Relaxed point defects in Ba2Si3O8 (P21)

Each is one defect in a periodic cell, named by the atoms that it adds and removes. Nearby atoms may have rearranged, and its site needn't be the most stable one. Unless it was free, the lattice is the bulk crystal's, which may come from another functional.

One interstitial Cd atom (Ba16CdO64Si24, charge +2), relaxed in r2SCAN:
105
Lattice="0 -9.3852 0 -12.4704 0 -0.0032 0.8555 0 -13.9656" pbc="T T T"
O -2.099 -2.545 -13.726
Ba -7.217 -2.554 -13.571
Ba -7.214 -7.253 -13.549
O -2.103 -7.332 -13.508
O -5.93 -4.958 -12.76
O 0.397 -2.285 -12.782
O -5.863 -0.223 -12.755
O 0.393 -6.983 -12.633
Si -1.118 -2.68 -12.48
Ba -10.652 -4.701 -12.418
Ba -10.652 -0.005 -12.42
Si -1.116 -7.345 -12.256
O -1.064 -4.22 -11.842
O -9.074 -7.32 -11.656
O -3.609 -4.734 -11.611
O -9.072 -2.599 -11.617
O -3.549 -0.026 -11.578
O -0.985 -8.826 -11.457
Si -5.173 -9.218 -11.394
Si -5.231 -4.573 -11.405
O -1.725 -1.906 -11.12
O -5.452 -7.658 -10.991
O -5.514 -2.983 -11.049
O -1.713 -6.5 -10.923
Si -2.17 -4.942 -10.883
Si -2.157 -0.357 -10.82
Si -9.005 -6.938 -10.131
Si -9.02 -2.227 -10.09
O -5.646 -5.313 -10.004
O -5.614 -0.629 -10.025
O -9.468 -5.383 -9.924
O -9.562 -0.701 -9.877
Si -5.975 -2.184 -9.706
Si -5.94 -6.885 -9.639
O -7.538 -7.119 -9.435
O -2.208 -4.413 -9.361
O -7.544 -2.359 -9.385
O -2.297 -0.348 -9.217
O -10.03 -7.717 -9.099
O -9.974 -3.071 -9.046
Cd -3.117 -2.453 -9.027
Ba -0.403 -7.288 -8.55
Si -10.031 -9.273 -8.514
Si -9.982 -4.667 -8.532
Ba -0.067 -2.55 -8.538
O -5.172 -2.605 -8.377
O -5.248 -7.23 -8.251
O -11.532 -4.973 -8.213
O -11.573 -0.185 -8.155
Ba -4.057 -5.062 -7.278
O -9.045 -4.86 -7.26
O -9.07 -0.102 -7.261
Ba -4.051 -9.278 -7.208
O -2.552 -2.474 -6.829
O -2.508 -7.148 -6.672
Ba -7.678 -7.179 -6.538
Ba -7.648 -2.485 -6.514
O 0.013 -7.236 -5.855
O -0.05 -2.52 -5.889
O -6.305 -4.921 -5.763
O -6.312 -0.247 -5.743
Si -1.59 -2.226 -5.551
Si -1.498 -6.93 -5.434
Ba -11.094 -4.899 -5.388
Ba -11.099 -0.177 -5.372
O -1.682 -0.65 -5.026
O -1.554 -5.353 -4.916
O -9.558 -7.047 -4.677
O -9.567 -2.389 -4.716
O -4.085 -9.265 -4.468
O -4.051 -4.722 -4.531
Si -5.673 -4.538 -4.36
Si -5.717 -9.217 -4.333
O -2.092 -2.991 -4.176
O -1.978 -7.707 -4.058
O -6.125 -7.663 -4.027
O -6.002 -2.969 -4.028
Si -2.561 -9.229 -3.879
Si -2.554 -4.536 -3.891
Si -9.522 -2.68 -3.158
Si -9.519 -7.346 -3.123
O -6.148 -5.315 -3.008
O -6.157 -0.639 -2.989
O -9.918 -8.912 -2.89
O -9.974 -4.229 -2.905
Si -6.479 -6.877 -2.634
Si -6.457 -2.217 -2.644
O -8.07 -2.414 -2.459
O -8.089 -7.035 -2.393
O -2.466 -4.877 -2.353
O -2.457 -0.266 -2.365
O -10.628 -6.56 -2.201
O -10.608 -1.854 -2.243
Si -10.528 -5.024 -1.554
Ba -0.914 -2.372 -1.609
Si -10.502 -0.331 -1.56
Ba -0.955 -7.052 -1.472
O -5.728 -7.275 -1.299
O -5.75 -2.61 -1.285
O -12.012 -9.332 -1.177
O -12.039 -4.662 -1.156
Ba -4.435 -4.886 -0.516
Ba -4.442 -0.204 -0.527
O -9.531 -4.909 -0.309
O -9.517 -0.26 -0.303

One interstitial Cd atom (Ba16CdO64Si24), loosely relaxed in r2SCAN:
105
Lattice="0 -9.3852 0 -12.4704 0 -0.0032 0.8555 0 -13.9656" pbc="T T T"
O -2.124 -7.298 -13.665
O -2.094 -2.535 -13.67
Ba -7.177 -7.146 -13.618
Ba -7.221 -2.571 -13.507
O 0.36 -6.945 -12.827
O 0.415 -2.283 -12.827
O -5.631 -0.273 -12.78
O -5.868 -4.953 -12.721
Ba -10.819 -9.329 -12.494
Si -1.138 -7.333 -12.408
Ba -10.7 -4.716 -12.45
Si -1.093 -2.649 -12.428
O -9.19 -7.013 -11.751
O -1.024 -4.186 -11.786
O -0.938 -8.831 -11.686
O -3.413 -9.361 -11.574
O -3.568 -4.639 -11.554
O -9.126 -2.82 -11.493
Si -5.02 -9.248 -11.37
Cd -7.852 -9.376 -11.307
Si -5.19 -4.548 -11.347
O -1.729 -6.523 -11.088
O -1.598 -1.847 -11.066
O -5.416 -7.699 -10.969
O -5.617 -3.012 -10.973
Si -2.127 -4.957 -10.841
Si -2.027 -0.296 -10.794
Si -9.092 -6.844 -10.175
O -5.565 -5.35 -9.975
Si -9.118 -2.3 -10.004
O -5.387 -0.686 -9.984
O -9.95 -0.881 -9.888
O -9.645 -5.355 -9.835
Si -5.945 -6.905 -9.632
Si -5.954 -2.185 -9.601
O -7.586 -6.992 -9.53
O -7.589 -2.181 -9.382
O -10.094 -7.792 -9.281
O -2.077 -4.648 -9.293
O -2.045 -0.023 -9.241
O -9.958 -3.08 -8.827
Si -10.185 -9.294 -8.562
Ba -0.556 -7.196 -8.539
Ba -0.461 -2.532 -8.52
Si -10.088 -4.672 -8.405
O -5.34 -7.304 -8.229
O -5.319 -2.609 -8.218
O -11.634 -4.925 -8.074
O -11.695 -0.096 -8.066
Ba -3.99 -4.826 -7.416
Ba -3.978 -0.157 -7.409
O -9.114 -0.087 -7.391
O -9.114 -4.981 -7.178
O -2.552 -7.1 -6.685
O -2.516 -2.442 -6.698
Ba -7.624 -7.216 -6.567
Ba -7.675 -2.517 -6.571
O -0.049 -7.245 -5.774
O -6.324 -4.927 -5.774
O -0.011 -2.555 -5.789
O -6.346 -0.28 -5.747
Si -1.577 -6.914 -5.431
Ba -11.153 -4.922 -5.355
Si -1.541 -2.226 -5.448
Ba -11.119 -0.179 -5.419
O -1.564 -5.348 -4.855
O -1.551 -0.647 -4.907
O -9.544 -7.085 -4.716
O -9.529 -2.326 -4.696
O -4.052 -4.667 -4.55
O -4.051 -0.051 -4.546
Si -5.672 -9.277 -4.371
Si -5.676 -4.543 -4.385
O -2.115 -7.687 -4.066
O -2.067 -2.98 -4.066
O -5.99 -7.705 -4.022
O -6.047 -2.992 -4.011
Si -2.569 -9.247 -3.882
Si -2.579 -4.52 -3.863
Si -9.484 -7.373 -3.166
Si -9.499 -2.651 -3.152
O -6.112 -5.347 -3.029
O -6.116 -0.658 -2.993
O -9.908 -8.927 -2.908
O -9.919 -4.217 -2.93
Si -6.416 -6.912 -2.66
Si -6.453 -2.222 -2.625
O -8.035 -7.087 -2.462
O -8.069 -2.378 -2.408
O -2.476 -0.237 -2.352
O -2.524 -4.888 -2.326
O -10.563 -6.557 -2.228
O -10.605 -1.867 -2.219
Ba -0.952 -7.028 -1.582
Si -10.488 -5.014 -1.594
Ba -0.922 -2.354 -1.584
Si -10.5 -0.329 -1.577
O -5.723 -7.271 -1.282
O -5.749 -2.629 -1.266
O -12.015 -9.319 -1.222
O -12.007 -4.656 -1.233
Ba -4.416 -4.882 -0.462
Ba -4.396 -0.212 -0.509
O -9.498 -4.891 -0.343
O -9.52 -0.233 -0.32

One interstitial Cd atom (Ba16CdO64Si24, charge +1, atomic moments summing to 0.7 μB), loosely relaxed in r2SCAN:
105
Lattice="0 -9.3852 0 -12.4704 0 -0.0032 0.8555 0 -13.9656" pbc="T T T"
O -2.11 -7.208 -13.653
O -2.088 -2.522 -13.644
Ba -7.194 -7.286 -13.525
Ba -7.21 -2.564 -13.546
O 0.391 -6.928 -12.772
O 0.445 -2.329 -12.826
O -5.883 -5.009 -12.749
O -5.846 -0.28 -12.729
Ba -10.699 -9.374 -12.449
Si -1.121 -7.301 -12.401
Ba -10.651 -4.692 -12.429
Si -1.069 -2.645 -12.422
O -1.009 -8.827 -11.75
O -9.101 -7.316 -11.653
O -1.041 -4.171 -11.742
O -9.109 -2.547 -11.659
O -3.595 -4.666 -11.547
O -3.535 -0.089 -11.546
Si -5.156 -9.291 -11.356
Si -5.232 -4.592 -11.375
O -1.523 -1.797 -11.061
O -5.459 -7.727 -10.969
O -1.713 -6.523 -11.046
O -5.67 -3.043 -11.017
Si -2.15 -4.973 -10.845
Si -2.077 -0.268 -10.826
Si -9.029 -6.927 -10.127
Si -9.098 -2.188 -10.126
O -5.61 -5.374 -9.991
O -5.639 -0.684 -9.992
O -9.496 -5.372 -9.93
O -9.665 -0.672 -9.909
Si -5.943 -6.935 -9.628
Si -6.056 -2.228 -9.649
O -7.554 -7.113 -9.446
O -7.65 -2.3 -9.388
O -2.065 -9.328 -9.273
O -2.157 -4.626 -9.279
Cd -3.24 -2.571 -9.153
O -10.051 -7.696 -9.087
O -10.073 -3.056 -9.127
Si -10.019 -4.625 -8.551
Si -10.07 -9.258 -8.515
Ba -0.463 -7.229 -8.546
Ba -0.176 -2.52 -8.523
O -5.375 -2.71 -8.278
O -5.283 -7.28 -8.226
O -11.55 -4.942 -8.183
O -11.597 -0.159 -8.112
Ba -3.962 -9.36 -7.306
Ba -4.071 -5.075 -7.27
O -9.047 -4.794 -7.297
O -9.076 -0.105 -7.289
O -2.538 -2.464 -6.793
Ba -7.675 -7.196 -6.558
O -2.518 -7.15 -6.638
Ba -7.633 -2.481 -6.532
O 0.01 -7.229 -5.814
O -0.039 -2.545 -5.844
O -6.306 -0.227 -5.758
O -6.33 -4.959 -5.726
Si -1.579 -2.235 -5.517
Si -1.506 -6.929 -5.41
Ba -11.082 -4.893 -5.41
Ba -11.111 -0.185 -5.379
O -1.629 -0.656 -4.982
O -1.549 -5.357 -4.869
O -9.536 -7.054 -4.688
O -9.553 -2.372 -4.706
O -4.06 -9.304 -4.509
O -4.056 -4.736 -4.516
Si -5.687 -9.222 -4.354
Si -5.679 -4.561 -4.338
O -2.105 -2.987 -4.141
O -6.072 -7.667 -4.01
O -1.992 -7.712 -4.037
O -6.003 -2.991 -4.008
Si -2.557 -9.243 -3.873
Si -2.565 -4.532 -3.87
Si -9.501 -2.672 -3.153
Si -9.499 -7.357 -3.136
O -6.126 -5.333 -2.97
O -6.127 -0.643 -3.005
O -9.91 -8.921 -2.901
O -9.924 -4.231 -2.907
Si -6.456 -6.902 -2.616
Si -6.439 -2.209 -2.635
O -8.07 -7.063 -2.399
O -8.055 -2.39 -2.444
O -2.478 -0.28 -2.357
O -2.477 -4.859 -2.328
O -10.601 -6.56 -2.216
O -10.593 -1.865 -2.228
Si -10.495 -5.026 -1.566
Ba -0.915 -2.371 -1.582
Si -10.497 -0.333 -1.569
Ba -0.919 -7.02 -1.541
O -5.735 -7.307 -1.267
O -5.738 -2.591 -1.27
O -12.009 -9.33 -1.201
O -12.007 -4.65 -1.189
Ba -4.43 -4.894 -0.475
Ba -4.404 -0.206 -0.476
O -9.51 -4.927 -0.311
O -9.516 -0.246 -0.309
